Relaxed structures: I4/mmm ZrH2(101) on C2/m GaTe(20-1)

14 cells of ZrH2(101) on 3 of GaTe(20-1), with [21-2] along [1-12]; the film is strained by +3.3% and +0.8% in the plane and −1.8% along its normal. The learned potential PET-MAD placed the film on the substrate, for up to three pairs of terminations. DFT then relaxed up to 6 Å on each side of the interface, with the rest of the substrate held and the rest of the film rigid, and the same atoms of each slab alone.

The strained slab of I4/mmm ZrH2(101) alone (112 H and 56 Zr atoms), relaxed in r2SCAN+rVV10:
168
Lattice="-2.0356 11.8419 0 -12.2137 0 0 0 0 23.04" pbc="T T F"
H -8.248 0.235 6.663
H -2.142 0.235 6.663
H -11.156 1.926 6.663
H -5.05 1.926 6.663
H -7.958 3.618 6.663
H -1.851 3.618 6.663
H -10.866 5.31 6.663
H -4.759 5.31 6.663
H -7.667 7.002 6.663
H -1.56 7.001 6.663
H -10.575 8.693 6.663
H -4.468 8.693 6.663
H -13.483 10.385 6.663
H -7.376 10.385 6.663
Zr -6.219 0.262 7.491
Zr -0.113 0.262 7.491
Zr -9.127 1.954 7.491
Zr -3.021 1.954 7.491
Zr -12.035 3.646 7.491
Zr -5.928 3.646 7.491
Zr -8.836 5.337 7.491
Zr -2.73 5.337 7.491
Zr -11.744 7.029 7.491
Zr -5.638 7.029 7.491
Zr -8.546 8.721 7.491
Zr -2.439 8.721 7.491
Zr -11.454 10.412 7.491
Zr -5.347 10.412 7.491
H -10.333 0.358 8.061
H -4.226 0.358 8.061
H -7.134 2.05 8.061
H -1.027 2.05 8.061
H -10.042 3.741 8.061
H -3.935 3.741 8.061
H -12.95 5.433 8.061
H -6.843 5.433 8.061
H -9.751 7.125 8.061
H -3.644 7.125 8.061
H -12.659 8.816 8.061
H -6.553 8.816 8.061
H -9.46 10.508 8.061
H -3.354 10.508 8.061
H -6.341 0.531 9.484
H -0.234 0.531 9.484
H -9.249 2.223 9.484
H -3.142 2.223 9.484
H -12.157 3.915 9.484
H -6.051 3.914 9.484
H -8.959 5.606 9.484
H -2.852 5.606 9.484
H -11.867 7.298 9.484
H -5.76 7.298 9.484
H -8.668 8.99 9.484
H -2.561 8.99 9.484
H -11.576 10.681 9.484
H -5.469 10.681 9.484
Zr -10.457 0.635 10.173
Zr -4.351 0.634 10.174
Zr -7.259 2.326 10.174
Zr -1.152 2.326 10.173
Zr -10.167 4.018 10.173
Zr -4.06 4.018 10.174
Zr -13.075 5.71 10.174
Zr -6.968 5.71 10.173
Zr -9.876 7.401 10.173
Zr -3.769 7.401 10.173
Zr -12.784 9.093 10.174
Zr -6.677 9.093 10.173
Zr -9.585 10.785 10.173
Zr -3.478 10.784 10.174
H -8.459 0.718 10.814
H -2.352 0.718 10.814
H -11.367 2.41 10.814
H -5.26 2.41 10.814
H -8.168 4.102 10.814
H -2.061 4.102 10.814
H -11.076 5.793 10.814
H -4.969 5.793 10.814
H -7.877 7.485 10.814
H -1.77 7.485 10.814
H -10.785 9.177 10.814
H -4.678 9.177 10.814
H -13.693 10.868 10.814
H -7.586 10.868 10.814
H -10.584 0.915 12.213
H -4.478 0.915 12.213
H -7.386 2.607 12.213
H -1.279 2.607 12.213
H -10.293 4.298 12.213
H -4.187 4.298 12.213
H -13.202 5.99 12.213
H -7.095 5.99 12.213
H -10.003 7.682 12.213
H -3.896 7.682 12.213
H -12.911 9.374 12.213
H -6.804 9.374 12.213
H -9.712 11.065 12.213
H -3.605 11.065 12.213
Zr -8.578 0.987 12.853
Zr -2.471 0.987 12.853
Zr -11.486 2.679 12.853
Zr -5.379 2.679 12.853
Zr -8.287 4.371 12.853
Zr -2.18 4.371 12.853
Zr -11.195 6.063 12.853
Zr -5.088 6.063 12.853
Zr -7.997 7.754 12.853
Zr -1.89 7.754 12.853
Zr -10.904 9.446 12.853
Zr -4.798 9.446 12.853
Zr -13.812 11.138 12.853
Zr -7.706 11.138 12.853
H -6.583 1.069 13.566
H -0.476 1.069 13.566
H -9.491 2.761 13.566
H -3.384 2.761 13.566
H -12.399 4.453 13.566
H -6.292 4.453 13.566
H -9.2 6.144 13.566
H -3.093 6.144 13.566
H -12.108 7.836 13.566
H -6.001 7.836 13.566
H -8.909 9.528 13.566
H -2.802 9.528 13.566
H -11.817 11.22 13.566
H -5.71 11.22 13.566
H -8.702 1.208 14.973
H -2.595 1.208 14.973
H -11.61 2.9 14.973
H -5.503 2.9 14.973
H -8.411 4.591 14.973
H -2.304 4.591 14.973
H -11.319 6.283 14.973
H -5.212 6.283 14.973
H -8.12 7.975 14.973
H -2.014 7.975 14.973
H -11.028 9.667 14.973
H -4.921 9.667 14.973
H -13.936 11.358 14.973
H -7.83 11.358 14.973
Zr -6.709 1.299 15.571
Zr -0.602 1.299 15.571
Zr -9.617 2.991 15.571
Zr -3.51 2.991 15.571
Zr -12.525 4.683 15.571
Zr -6.418 4.683 15.571
Zr -9.326 6.375 15.571
Zr -3.219 6.375 15.571
Zr -12.234 8.066 15.571
Zr -6.127 8.066 15.571
Zr -9.035 9.758 15.571
Zr -2.928 9.758 15.571
Zr -11.943 11.45 15.571
Zr -5.836 11.45 15.571
H -10.795 1.319 16.398
H -4.689 1.319 16.398
H -7.596 3.01 16.398
H -1.49 3.01 16.398
H -10.505 4.702 16.398
H -4.398 4.702 16.398
H -7.306 6.394 16.398
H -1.199 6.394 16.398
H -10.214 8.085 16.398
H -4.107 8.085 16.398
H -13.122 9.777 16.398
H -7.015 9.777 16.398
H -9.923 11.469 16.398
H -3.816 11.469 16.398
